Relaxed structures: K0.5Na0.5TaO3/SrHfO3 on KTaO3(001)

Each layer is strained to the substrate's lattice, and an alloy is one ordered cell. In a superlattice, the layers' middles were held while the interfaces relaxed.

A superlattice of the two layers (Hf13K5Na6O72Sr13Ta11), relaxed in r2SCAN:
120
Lattice="5.643 0 0 0 5.643 0 0 -0.0114 48.9813" pbc="T T T"
O 0.013 0.021 1.949
O 2.844 2.805 2.018
K 2.8 5.64 1.984
Na 5.526 2.829 2.09
O 4.257 4.225 3.948
Ta 5.58 0.004 3.965
O 1.41 1.409 3.974
O 4.264 1.428 3.965
Ta 2.746 2.822 3.952
O 1.398 4.22 3.957
K 2.803 0 5.943
O 2.854 2.826 5.946
O 5.641 5.637 5.936
Na 5.546 2.825 5.954
Ta 0 0 7.918
O 1.399 1.423 7.918
O 4.244 1.423 7.918
Ta 2.821 2.821 7.918
O 1.399 4.22 7.918
O 4.244 4.22 7.918
O 0 0 9.898
K 2.821 0 9.898
Na 0.001 2.822 9.898
O 2.822 2.821 9.898
Ta 0 0 11.877
O 1.399 1.423 11.877
O 4.244 1.423 11.877
Ta 2.821 2.821 11.877
O 1.399 4.22 11.877
O 4.244 4.22 11.877
O 0 0 13.857
K 2.822 0 13.857
O 2.821 2.822 13.857
Na 5.642 2.821 13.857
Ta 5.606 0.029 15.839
O 1.408 1.417 15.82
O 4.254 1.425 15.841
Ta 2.776 2.843 15.839
O 1.404 4.218 15.836
O 4.254 4.214 15.857
Na 5.555 2.907 17.749
O 0.034 0.004 17.819
K 2.803 0.02 17.802
O 2.808 2.794 17.819
Ta 5.614 0.036 19.816
O 4.285 1.449 19.806
Ta 2.797 2.861 19.817
O 1.371 4.177 19.827
O 4.175 4.287 19.754
O 1.495 1.324 19.908
Sr 2.804 0.033 21.843
O 2.93 2.872 21.755
O 5.568 5.548 21.754
Na 5.57 2.909 21.95
O 1.082 1.742 23.751
Hf 5.637 0.016 23.878
O 3.887 1.086 23.88
Hf 2.808 2.832 23.878
O 1.739 4.582 23.854
O 4.52 3.947 24.004
Sr 2.814 0.004 25.948
Sr 0.013 2.813 25.946
O 0.084 0.078 25.956
O 2.721 2.76 25.956
Hf 0.006 0.002 28.05
O 4.57 1.747 28.032
Hf 2.818 2.814 28.05
O 3.905 4.558 27.98
O 1.758 1.062 28.125
O 1.073 3.893 28.063
O 2.863 2.846 30.144
Sr 5.638 2.819 30.14
Sr 2.844 5.623 30.144
O 5.589 5.626 30.144
Hf 0 -0.004 32.239
O 1.071 1.746 32.221
Hf 2.821 2.817 32.239
O 1.751 4.568 32.221
O 3.892 1.066 32.257
O 4.572 3.888 32.257
O 0.029 -0.005 34.332
Sr 2.814 -0.005 34.332
Sr 0.008 2.816 34.332
O 2.793 2.816 34.332
Hf 0 -0.006 36.425
O 1.751 1.065 36.442
O 4.572 1.745 36.407
Hf 2.821 2.815 36.425
O 1.071 3.886 36.442
O 3.892 4.566 36.407
Sr 2.829 -0.007 38.517
O 5.614 -0.007 38.517
O 2.85 2.814 38.517
Sr 5.635 2.814 38.517
Hf 0 -0.007 40.609
O 3.893 1.062 40.625
O 1.069 1.744 40.585
Hf 2.82 2.812 40.608
O 4.57 3.887 40.636
O 1.75 4.564 40.594
O 0.042 0.006 42.705
Sr 2.809 -0.004 42.698
Sr 0.005 2.808 42.703
O 2.786 2.792 42.698
O 3.891 4.564 44.747
O 1.747 1.06 44.835
O 4.573 1.736 44.786
Hf 2.822 2.811 44.791
O 1.068 3.879 44.806
Hf 5.642 5.629 44.792
O 2.871 2.844 46.865
Sr 5.636 2.809 46.9
Sr 2.827 5.621 46.875
O 5.603 5.592 46.9
O 4.081 1.164 48.808
O 1.195 1.543 48.822
O 1.572 4.437 48.803
O 4.484 4.033 48.915
Hf 2.82 2.805 48.952
Ta 5.64 5.622 48.96
